Relaxed structures from a DFT study of an O vacancy near the interface of amorphous HfO2 on amorphous InGaZn4O7

They can include metastable forms and reference structures, such as a clean host or a free molecule. Learned potentials proposed many of the starting structures, and made any amorphous part.

A reaction's end (Ga11H2Hf40In11O156Zn44), relaxed in r2SCAN:
264
Lattice="11 0 0 0 11 0 0 0 26.5684" pbc="T T T"
O 3.005 6.52 0.596
O 10.981 7.165 0.589
In 1.518 2.578 0.815
O 6.778 8.972 0.797
Zn 2.654 8.499 0.867
O 9.678 9.533 0.924
Zn 10.998 10.935 0.948
O 1.838 10.199 1.015
Zn 7.302 7.116 1.098
Zn 5.923 1.794 1.415
O 1.327 4.535 1.435
O 6.097 5.601 1.356
O 5.216 10.959 1.496
In 7.887 10.495 1.618
Zn 3.343 0.058 2.003
O 10.869 1.648 2.003
Zn 4.509 6.617 2.158
H 1.409 7.772 2.216
Zn 10.093 7.977 2.19
O 7.802 1.412 2.372
O 2.645 1.857 2.431
Zn 5.423 8.903 2.418
O 5.483 3.18 2.663
O 8.877 4.124 2.682
Zn 6.891 4.451 2.697
H 1.876 8.079 2.728
Ga 9.29 2.365 2.78
O 8.411 7.228 2.793
Zn 1.508 5.215 3.175
O 6.957 9.851 3.536
O 3.463 5.584 3.623
Zn 1.011 1.825 3.69
In 3.748 3.247 3.673
O 0.099 6.409 3.782
O 10.304 9.126 3.929
O 3.907 10.448 3.867
In 9.033 5.671 4.142
Zn 5.692 0.149 4.292
O 1.746 3.545 4.387
Zn 8.117 8.622 4.429
O 9.984 1.847 4.508
O 7.081 4.827 4.66
O 2.216 8.235 4.702
Zn 10.134 10.904 4.707
Ga 0.381 7.898 4.829
O 4.94 1.981 5.008
O 1.285 0.263 5.072
Ga 3.435 6.789 5.052
Ga 2.753 9.977 5.157
Zn 6.307 3.274 5.402
O 8.254 7.166 5.679
O 5.011 7.309 5.794
Zn 0.963 4.599 5.869
O 9.991 4.898 5.911
Zn 9.521 2.999 6.101
Zn 6.51 6.076 6.11
O 8.889 10.354 6.091
O 5.99 10.793 6.321
O 2.337 5.953 6.398
Ga 1.173 1.294 6.633
O 0.076 7.871 6.636
O 7.729 2.362 6.709
Zn 4.644 1.232 6.753
Zn 5.353 8.956 6.763
Ga 7.653 0.444 6.909
O 0.442 2.938 6.916
O 5.319 4.435 6.869
O 3.352 9.556 6.875
In 9.426 6.53 7.346
O 2.826 1.135 7.433
Zn 10.154 9.53 7.383
Zn 3.718 5.157 7.626
O 0.098 0.245 7.709
Zn 1.821 7.493 7.757
O 7.608 5.475 7.977
In 6.588 3.58 8.379
O 6.327 8.293 8.36
O 5.222 1.96 8.487
Ga 2.661 10.425 8.464
O 7.674 0.215 8.728
Zn 0.624 3.849 8.705
O 10.747 5.587 8.724
O 9.384 8.355 8.773
O 2.582 4.095 8.946
O 3.438 6.847 8.886
O 1.453 9.06 8.871
Zn 3.308 2.3 9.209
Ga 0.23 0.896 9.44
Zn 4.613 8.312 9.463
Zn 5.741 0.5 9.621
In 6.719 6.412 9.616
O 4.187 10.211 9.602
O 2.027 0.73 9.847
O 10.659 2.57 9.803
In 7.688 9.305 9.813
O 5.317 4.856 10.011
Zn 8.274 1.317 10.419
O 7.367 3.086 10.383
In 10.932 8.939 10.354
O 10.075 10.875 10.392
In 3.28 5.473 10.508
Ga 10.292 5.898 10.463
O 8.435 6.094 10.864
O 6.04 7.957 10.865
O 4.072 2.07 11.037
O 0.544 7.092 11.077
O 6.908 10.963 11.099
Zn 5.576 3.322 11.353
O 8.938 8.851 11.512
In 3.32 10.96 11.536
Zn 8.418 4.231 11.62
O 10.418 4.526 11.707
Zn 10.766 2.601 11.771
O 1.568 9.771 11.926
O 2.268 4.57 12.109
O 3.711 6.876 12.116
Zn 2.064 7.939 12.188
O 9.074 1.588 12.305
Zn 9.386 10.615 12.272
Zn 2.749 2.64 12.403
Zn 8.306 7.358 12.545
Ga 5.166 7.938 12.597
O 4.718 9.73 12.578
O 1.02 1.796 12.964
Zn 6.378 10.78 12.957
O 5.138 4.004 13.149
Zn 0.545 5.441 13.073
O 6.56 7.021 13.421
O 3.726 0.928 13.461
O 8.17 4.091 13.543
Zn 3.476 5.099 13.634
Zn 1.039 10.848 13.696
O 6.543 1.614 13.791
O 1.393 7.103 13.788
Ga 8.278 2.264 13.89
O 9.571 6.64 13.855
O 10.209 9.957 13.891
Zn 6.474 5.077 13.969
O 7.183 9.594 14.291
O 2.951 3.19 14.392
Zn 10.745 8.105 14.352
O 10.928 4.243 14.616
Zn 4.082 10.261 14.606
Hf 4.808 2.237 14.686
O 4.535 8.209 14.714
O 2.189 9.712 14.868
Hf 1.132 2.673 14.982
O 9.344 1.524 15.198
Hf 9.272 5.231 15.314
O 3.116 5.751 15.443
Hf 2.593 7.709 15.421
Hf 8.765 10.31 15.403
Hf 6.531 7.849 15.535
O 0.996 0.839 15.606
O 7.265 5.886 15.597
O 4.762 0.694 16.028
O 5.104 3.773 16.04
O 8.487 8.331 16.116
O 8.186 3.735 16.209
O 0.666 7.931 16.164
O 7.536 0.472 16.533
O 10.271 9.976 16.66
O 1.839 3.301 16.795
Hf 1.331 10.264 16.874
O 5.403 6.598 17.011
O 5.894 9.123 17.018
Hf 3.383 4.635 17.132
O 9.804 6.005 17.072
Hf 8.732 2.064 17.248
O 2.931 8.793 17.169
Hf 6.616 4.739 17.37
Hf 10.142 7.992 17.497
Hf 5.852 0.093 17.669
O 1.964 0.681 18.099
O 10.256 3.507 18.061
Hf 4.49 7.952 18.185
O 10.184 1.023 18.29
O 2.977 6.257 18.305
O 7.269 2.925 18.351
Hf 0.922 2.297 18.504
O 4.904 4.312 18.493
O 7.71 5.868 18.731
O 0.42 9.331 18.667
O 8.779 8.699 18.911
O 7.526 0.362 18.992
O 4.732 9.912 18.982
O 5.103 1.526 19.199
O 2.332 3.831 19.177
Hf 9.601 5.127 19.158
O 0.209 6.734 19.194
Hf 9.361 10.635 19.595
O 5.633 7.429 19.824
Hf 4.203 3.266 20.079
Hf 1.829 5.699 20.053
Hf 7.678 7.676 20.249
Hf 7.232 2.054 20.336
O 8.671 3.685 20.398
Hf 1.13 8.881 20.437
O 0.651 2.023 20.504
Hf 4.396 0.026 20.576
O 2.747 7.588 20.618
O 10.97 4.689 20.737
O 2.437 10.375 20.681
O 9.004 1.179 20.847
O 9.004 6.424 20.925
O 5.904 3.478 21.103
O 10.894 10.409 21.065
O 3.374 1.727 21.201
O 3.529 4.978 21.2
O 8.375 9.556 21.28
O 6.2 0.567 21.427
Hf 10.049 2.793 21.56
Hf 4.712 7.42 21.672
Hf 1.608 0.827 21.908
O 4.788 9.473 21.866
O 10.994 8 22.042
O 6.766 7.974 22.12
O 1.408 5.951 22.32
Hf 10.219 5.94 22.465
Hf 6.707 10.034 22.639
O 7.829 2.585 22.67
O 5.712 5.929 22.654
O 1.655 3.148 22.84
Hf 9.981 9.928 22.907
O 10.824 1.187 22.973
Hf 6.515 4.115 22.99
Hf 2.865 4.589 23.103
O 1.489 9.766 23.093
O 10.29 3.996 23.206
O 8.273 5.522 23.428
O 3.597 7.466 23.377
Hf 1.558 7.727 23.482
O 4.589 3.511 23.605
O 8.328 10.933 23.551
O 2.413 0.981 23.827
O 8.906 8.297 23.779
Hf 7.163 7.13 24.096
O 5.738 0.69 24.252
O 6.188 8.975 24.437
Hf 0.47 2.544 24.502
O 10.974 6.771 24.496
Hf 7.746 1.55 24.632
O 2.456 5.727 24.766
Hf 4.079 1.923 24.865
Zn 9.092 4.221 24.912
O 10.722 9.801 24.871
O 7.131 3.614 24.984
O 9.509 2.194 25.129
Hf 1.825 10.497 25.125
O 5.681 6.133 25.245
O 2.071 8.416 25.345
Hf 3.977 7.098 25.401
O 2.372 3.033 25.496
O 10.957 4.206 25.728
Hf 9.863 8.144 25.675
O 3.697 0.1 25.795
O 8.225 7.012 25.916
O 0.764 1.042 26.008
Hf 5.607 10.239 26
O 7.303 0.467 26.328
Zn 5.889 4.431 26.345
O 5.04 2.666 26.438
Hf 1.117 5.706 26.366
O 4.403 8.66 26.498

A reaction's end (Ga11H2Hf40In11O156Zn44), relaxed in r2SCAN:
264
Lattice="11 0 0 0 11 0 0 0 26.5684" pbc="T T T"
O 4.313 8.718 0.257
O 10.946 7.045 0.445
O 3.018 6.509 0.662
In 1.501 2.516 0.841
O 6.817 8.929 0.794
O 9.723 9.495 0.87
O 1.845 10.274 0.889
Zn 10.989 10.937 0.916
Zn 7.467 7.086 1.129
Zn 2.24 8.379 1.084
Zn 5.963 1.805 1.395
O 6.171 5.614 1.361
O 1.347 4.482 1.457
O 5.224 10.983 1.494
In 7.959 10.472 1.581
Zn 3.327 0.019 1.961
O 10.86 1.614 2.015
Zn 4.454 6.301 2.038
Zn 10.427 8.001 2.166
O 7.815 1.405 2.325
Zn 5.46 9.052 2.278
O 2.647 1.806 2.449
H 1.211 8.11 2.373
O 5.429 3.222 2.581
O 8.885 4.106 2.692
Zn 6.906 4.407 2.705
O 8.649 7.243 2.732
Ga 9.294 2.347 2.794
H 4.828 7.716 2.935
Zn 1.563 5.201 3.166
O 7.033 9.849 3.497
Zn 1.016 1.808 3.703
In 3.755 3.179 3.695
O 3.499 5.541 3.651
O 3.96 10.396 3.813
O 0.197 6.258 4.001
O 10.312 9.127 4.012
In 9.067 5.666 4.143
Zn 5.744 0.11 4.287
O 1.773 3.508 4.404
Zn 8.245 8.617 4.355
O 9.99 1.838 4.517
O 7.083 4.828 4.644
O 2.277 8.214 4.72
Ga 0.452 7.888 4.818
Zn 10.173 10.907 4.754
O 4.997 1.957 4.989
O 1.341 0.264 5.07
Ga 3.441 6.754 5.086
Ga 2.801 9.963 5.125
Zn 6.329 3.281 5.434
O 8.263 7.166 5.646
Zn 0.911 4.636 5.81
O 5.023 7.297 5.795
O 9.931 4.868 5.957
Zn 9.528 2.973 6.13
Zn 6.533 6.082 6.102
O 8.926 10.377 6.133
O 6.029 10.781 6.302
O 2.343 5.917 6.412
Ga 1.218 1.313 6.625
O 0.1 7.859 6.636
Zn 4.673 1.204 6.747
O 7.734 2.361 6.726
Zn 5.376 8.947 6.759
Ga 7.671 0.444 6.925
O 0.455 2.942 6.901
O 5.332 4.426 6.869
O 3.419 9.633 6.851
In 9.43 6.54 7.334
O 2.86 1.172 7.441
Zn 10.203 9.522 7.383
Zn 3.723 5.13 7.631
O 0.161 0.239 7.701
Zn 1.772 7.419 7.803
O 7.612 5.487 7.976
In 6.597 3.585 8.391
O 6.337 8.295 8.362
Ga 2.673 10.426 8.448
O 5.247 1.954 8.481
O 7.678 0.219 8.742
Zn 0.639 3.864 8.676
O 10.793 5.624 8.717
O 9.401 8.357 8.771
O 3.438 6.838 8.889
O 1.478 9.047 8.861
O 2.594 4.091 8.957
Zn 3.326 2.297 9.203
Ga 0.247 0.907 9.427
Zn 4.612 8.308 9.456
Zn 5.743 0.496 9.628
In 6.727 6.417 9.619
O 4.194 10.207 9.599
O 2.04 0.722 9.844
O 10.679 2.583 9.785
In 7.702 9.305 9.809
O 5.327 4.857 10.01
Zn 8.268 1.324 10.42
O 7.378 3.099 10.39
In 10.955 8.949 10.352
O 10.092 10.881 10.377
In 3.287 5.469 10.514
Ga 10.307 5.91 10.456
O 8.45 6.105 10.86
O 6.04 7.958 10.864
O 4.084 2.071 11.034
O 0.555 7.103 11.084
O 6.913 10.961 11.104
Zn 5.585 3.324 11.357
O 8.946 8.855 11.509
In 3.322 10.957 11.528
Zn 8.427 4.25 11.627
O 10.427 4.539 11.704
Zn 10.778 2.614 11.751
O 1.571 9.772 11.93
O 2.271 4.57 12.114
O 3.714 6.871 12.124
Zn 2.072 7.94 12.203
O 9.084 1.601 12.289
Zn 9.395 10.627 12.251
Zn 2.755 2.64 12.401
Zn 8.311 7.368 12.552
Ga 5.171 7.935 12.594
O 4.711 9.723 12.582
O 1.018 1.81 12.959
Zn 6.371 10.778 12.953
O 5.144 4.007 13.15
Zn 0.543 5.45 13.082
O 6.56 7.019 13.425
O 3.722 0.928 13.451
O 8.179 4.104 13.55
Zn 3.484 5.105 13.63
Zn 1.041 10.854 13.693
O 6.548 1.616 13.78
O 1.39 7.11 13.802
Ga 8.281 2.276 13.87
O 9.569 6.654 13.876
O 10.204 9.967 13.874
Zn 6.481 5.077 13.979
O 7.164 9.588 14.287
O 2.953 3.189 14.398
Zn 10.75 8.123 14.351
O 10.924 4.262 14.633
Zn 4.078 10.257 14.605
Hf 4.811 2.231 14.678
O 4.525 8.205 14.727
O 2.187 9.71 14.876
Hf 1.13 2.685 14.976
O 9.333 1.53 15.183
Hf 9.282 5.259 15.353
O 3.115 5.751 15.434
Hf 2.586 7.709 15.445
Hf 8.746 10.327 15.374
Hf 6.509 7.846 15.545
O 0.997 0.847 15.587
O 7.267 5.893 15.611
O 4.762 0.688 16.019
O 5.106 3.767 16.027
O 8.477 8.346 16.116
O 8.202 3.753 16.223
O 0.656 7.947 16.178
O 7.531 0.476 16.526
O 10.259 10.003 16.616
O 1.823 3.31 16.799
Hf 1.322 10.286 16.87
O 5.388 6.591 17.023
O 5.882 9.116 17.021
Hf 3.386 4.62 17.113
O 9.828 6.037 17.124
Hf 8.729 2.066 17.234
O 2.911 8.797 17.197
Hf 6.605 4.725 17.378
Hf 10.105 8.048 17.481
Hf 5.85 0.083 17.667
O 1.958 0.709 18.081
O 10.25 3.523 18.07
Hf 4.47 7.936 18.212
O 10.174 1.041 18.287
O 7.252 2.888 18.338
O 2.968 6.237 18.272
Hf 0.916 2.315 18.516
O 4.888 4.279 18.49
O 7.689 5.816 18.725
O 0.323 9.432 18.661
O 8.747 8.7 18.915
O 7.519 0.333 18.989
O 4.731 9.901 18.972
O 5.086 1.514 19.205
O 2.328 3.82 19.199
Hf 9.566 5.125 19.175
O 0.297 6.889 19.308
Hf 9.378 10.629 19.577
O 5.656 7.447 19.841
Hf 4.187 3.249 20.089
Hf 1.863 5.707 20.053
Hf 7.217 2.019 20.322
Hf 7.671 7.735 20.313
O 8.656 3.673 20.386
Hf 1.078 8.796 20.375
O 0.662 2.015 20.522
O 2.801 7.616 20.532
Hf 4.355 0.001 20.555
O 2.399 10.332 20.594
O 10.976 4.701 20.712
O 8.999 1.159 20.839
O 9.004 6.443 20.911
O 5.903 3.459 21.088
O 10.892 10.379 21.073
O 3.343 1.692 21.215
O 3.587 5.047 21.158
O 8.358 9.549 21.29
O 6.179 0.534 21.414
Hf 10.043 2.771 21.546
Hf 4.683 7.43 21.672
Hf 1.595 0.726 21.885
O 4.718 9.486 21.889
O 10.961 8.049 22.068
O 6.708 8.01 22.172
O 1.438 6.031 22.276
Hf 10.256 5.933 22.436
O 7.826 2.554 22.657
O 5.68 5.922 22.687
Hf 6.585 10.079 22.727
O 10.834 1.213 22.934
Hf 9.887 9.913 22.868
O 1.769 3.357 22.965
Hf 6.552 4.111 22.951
Hf 3.003 4.769 23.122
O 1.655 9.787 23.084
O 10.3 3.991 23.171
O 8.252 5.527 23.382
O 3.565 7.417 23.373
Hf 1.534 7.781 23.498
O 4.636 3.518 23.605
O 8.281 10.933 23.559
O 2.317 1.074 23.842
O 8.784 8.331 23.809
Hf 7.093 7.087 24.102
O 5.744 0.6 24.203
O 10.933 6.747 24.402
Hf 0.538 2.547 24.455
O 5.945 8.863 24.519
Hf 7.742 1.566 24.638
Hf 4.051 1.963 24.839
O 2.5 5.778 24.832
O 10.765 9.702 24.764
Zn 9.119 4.214 24.876
O 7.161 3.645 24.957
O 9.515 2.18 25.065
Hf 1.83 10.513 25.142
O 5.589 6.16 25.301
O 2.096 8.429 25.374
Hf 3.961 7.277 25.493
O 2.424 3.015 25.604
Hf 9.833 8.088 25.625
O 3.716 0.105 25.725
O 10.971 4.16 25.709
O 8.209 6.927 25.885
O 0.717 1.05 25.972
Hf 5.575 10.228 26.029
O 7.288 0.427 26.313
Zn 5.899 4.454 26.301
O 5.135 2.633 26.368
Hf 1.147 5.61 26.364

A reaction's end (Ga11H2Hf40In11O156Zn44), relaxed in r2SCAN:
264
Lattice="11 0 0 0 11 0 0 0 26.5684" pbc="T T T"
O 4.356 8.699 0.389
O 0.116 7.231 0.571
O 3.039 6.521 0.674
O 9.674 9.513 0.833
In 1.431 2.546 0.866
O 6.761 9.029 0.892
Zn 2.416 8.372 0.984
Zn 0.039 10.882 0.985
Zn 7.342 7.161 1.113
O 6.154 5.618 1.283
O 1.421 4.53 1.438
O 1.748 10.047 1.396
O 5.139 0.139 1.469
Zn 5.814 1.964 1.483
In 7.975 10.58 1.592
Zn 4.271 5.493 1.855
O 10.763 1.637 1.962
Zn 3.266 0.054 2.057
Zn 10.162 7.948 2.189
O 7.664 1.543 2.294
O 5.077 3.551 2.427
Zn 5.442 9.318 2.379
O 2.562 1.816 2.499
O 8.823 4.166 2.638
Zn 6.838 4.428 2.692
Ga 9.213 2.404 2.769
O 8.415 7.282 2.763
H 5.468 7.435 2.895
Zn 1.397 5.218 3.198
O 7.067 9.973 3.52
O 3.376 5.555 3.624
O 0.044 6.506 3.649
H 5.41 7.601 3.645
Zn 0.904 1.811 3.697
In 3.624 3.183 3.834
O 4.094 10.232 3.785
O 10.292 9.168 3.884
In 8.983 5.716 4.121
Zn 5.801 0.204 4.347
O 1.604 3.559 4.372
O 9.918 1.851 4.473
O 2.234 8.212 4.529
Zn 8.208 8.719 4.471
O 7.018 4.848 4.602
Zn 10.139 10.92 4.703
Ga 0.403 7.943 4.762
O 5.015 1.983 4.931
O 1.354 0.248 5.02
Ga 3.38 6.761 5.049
Ga 2.802 9.925 5.064
Zn 6.353 3.304 5.487
O 5.017 7.348 5.616
O 8.221 7.186 5.651
Zn 0.934 4.608 5.905
O 9.973 4.924 5.862
Zn 9.53 3.012 6.108
Zn 6.493 6.098 6.117
O 8.89 10.313 6.063
O 6.009 10.8 6.322
O 2.325 5.947 6.399
Ga 1.208 1.292 6.594
O 0.093 7.872 6.569
Zn 4.678 1.248 6.741
O 7.744 2.361 6.703
Zn 5.346 8.943 6.732
O 3.368 9.547 6.8
Ga 7.687 0.44 6.9
O 0.435 2.929 6.907
O 5.321 4.454 6.863
In 9.423 6.55 7.32
O 2.858 1.132 7.394
Zn 10.206 9.525 7.363
Zn 3.703 5.13 7.64
O 0.101 0.261 7.659
Zn 1.763 7.434 7.793
O 7.621 5.479 7.946
O 6.323 8.269 8.31
In 6.606 3.583 8.404
Ga 2.677 10.411 8.412
O 5.228 1.967 8.482
O 7.694 0.213 8.716
Zn 0.625 3.854 8.697
O 10.798 5.629 8.696
O 9.409 8.359 8.747
O 1.445 9.065 8.825
O 3.42 6.834 8.877
O 2.58 4.083 8.953
Zn 3.312 2.289 9.201
Ga 0.237 0.906 9.397
Zn 4.613 8.298 9.412
Zn 5.756 0.48 9.587
In 6.729 6.403 9.597
O 4.193 10.2 9.567
O 2.035 0.72 9.804
O 10.66 2.575 9.791
In 7.702 9.296 9.78
O 5.32 4.856 10.02
In 10.949 8.947 10.339
Zn 8.28 1.329 10.397
O 7.375 3.096 10.414
Ga 10.316 5.91 10.442
O 10.097 10.882 10.368
In 3.28 5.466 10.513
O 6.046 7.971 10.827
O 8.456 6.109 10.852
O 4.061 2.072 11.044
O 0.566 7.103 11.079
O 6.919 10.963 11.082
Zn 5.576 3.318 11.355
O 8.948 8.857 11.499
In 3.334 10.964 11.504
Zn 8.436 4.253 11.619
Zn 10.781 2.609 11.749
O 10.435 4.543 11.703
O 1.586 9.785 11.936
O 2.269 4.579 12.136
O 3.723 6.865 12.143
Zn 2.082 7.946 12.184
Zn 9.393 10.627 12.233
O 9.091 1.598 12.288
Zn 2.75 2.648 12.41
Zn 8.316 7.361 12.527
Ga 5.187 7.942 12.534
O 4.713 9.724 12.584
Zn 6.379 10.781 12.927
O 1.015 1.825 12.987
Zn 0.566 5.452 13.068
O 5.153 4.001 13.167
O 6.555 7.039 13.414
O 3.727 0.935 13.463
O 8.199 4.119 13.561
Zn 3.504 5.124 13.628
Zn 1.052 10.87 13.683
O 6.556 1.611 13.785
Ga 8.282 2.284 13.845
O 1.389 7.132 13.797
O 9.56 6.674 13.88
O 10.209 9.989 13.874
Zn 6.495 5.092 13.956
Zn 10.752 8.142 14.318
O 7.148 9.604 14.299
O 2.964 3.203 14.421
Zn 4.086 10.265 14.595
Hf 4.818 2.233 14.673
O 10.94 4.287 14.653
O 4.517 8.227 14.766
O 2.186 9.747 14.9
Hf 1.139 2.703 14.984
O 9.321 1.547 15.179
Hf 9.29 5.279 15.344
O 3.118 5.771 15.444
Hf 2.582 7.73 15.431
Hf 8.741 10.348 15.356
Hf 6.501 7.856 15.524
O 0.977 0.877 15.625
O 7.264 5.906 15.606
O 4.777 0.695 16.03
O 5.114 3.769 16.041
O 8.475 8.361 16.102
O 8.215 3.783 16.243
O 0.644 7.986 16.171
O 7.548 0.48 16.55
O 10.234 10.037 16.632
O 1.839 3.324 16.826
Hf 1.305 10.291 16.869
O 5.389 6.571 17.036
O 5.89 9.106 17.028
Hf 3.406 4.626 17.098
O 9.832 6.052 17.136
Hf 8.751 2.081 17.209
O 2.898 8.774 17.215
Hf 6.609 4.726 17.37
Hf 10.073 8.067 17.444
Hf 5.859 0.071 17.659
O 1.95 0.701 18.101
O 10.265 3.537 18.077
Hf 4.473 7.931 18.205
O 10.164 1.059 18.31
O 7.256 2.849 18.327
O 2.983 6.213 18.31
Hf 0.924 2.318 18.519
O 4.896 4.267 18.504
O 7.694 5.789 18.742
O 0.296 9.419 18.668
O 8.737 8.669 18.915
O 7.503 0.27 19.021
O 4.726 9.892 18.966
O 5.101 1.503 19.218
Hf 9.566 5.118 19.183
O 2.326 3.796 19.253
O 0.333 6.881 19.38
Hf 9.382 10.607 19.559
O 5.676 7.463 19.851
Hf 4.201 3.241 20.092
Hf 1.892 5.691 20.069
Hf 7.22 1.985 20.293
Hf 7.683 7.737 20.338
O 8.652 3.643 20.383
Hf 1.071 8.757 20.37
O 0.636 2.013 20.537
O 2.394 10.312 20.548
Hf 4.344 10.985 20.54
O 2.811 7.602 20.562
O 10.958 4.691 20.755
O 8.992 1.118 20.852
O 9.002 6.426 20.941
O 5.918 3.412 21.111
O 10.9 10.35 21.076
O 3.327 1.676 21.192
O 3.622 5.054 21.18
O 8.399 9.509 21.29
O 6.167 0.52 21.434
Hf 10.007 2.743 21.574
Hf 4.698 7.417 21.663
Hf 1.582 0.703 21.824
O 4.685 9.48 21.903
O 10.964 8.019 22.118
O 6.702 8.053 22.225
O 1.45 6.017 22.319
Hf 10.283 5.901 22.43
O 5.76 5.906 22.634
O 7.887 2.546 22.677
Hf 9.85 9.896 22.838
Hf 6.5 10.113 22.782
Hf 6.585 4.091 22.946
O 10.856 1.183 22.955
O 1.82 3.398 23.043
O 1.727 9.749 23.032
O 10.332 3.957 23.205
Hf 3.066 4.801 23.154
O 8.306 5.527 23.427
O 3.586 7.338 23.365
Hf 1.551 7.755 23.515
O 4.678 3.513 23.631
O 8.256 10.912 23.557
O 2.342 1.073 23.78
O 8.8 8.335 23.852
Hf 7.134 7.085 24.094
O 5.714 0.552 24.228
Hf 0.581 2.529 24.466
O 10.998 6.737 24.528
O 5.817 8.787 24.615
Hf 7.791 1.55 24.664
O 10.827 9.655 24.714
Hf 4.042 1.954 24.849
Zn 9.175 4.19 24.9
O 2.57 5.783 24.893
O 7.229 3.622 24.953
Hf 1.833 10.507 24.996
O 9.564 2.136 25.106
O 5.624 6.114 25.244
O 2.222 8.48 25.354
Hf 4.069 7.314 25.479
O 2.43 2.949 25.637
Hf 9.858 8.127 25.673
O 3.65 0.078 25.76
O 0.015 4.148 25.752
O 8.219 6.992 25.931
O 0.792 0.949 26.012
Hf 5.55 10.255 26.092
Zn 5.984 4.436 26.244
O 7.308 0.386 26.282
O 5.175 2.634 26.328
Hf 1.155 5.677 26.36
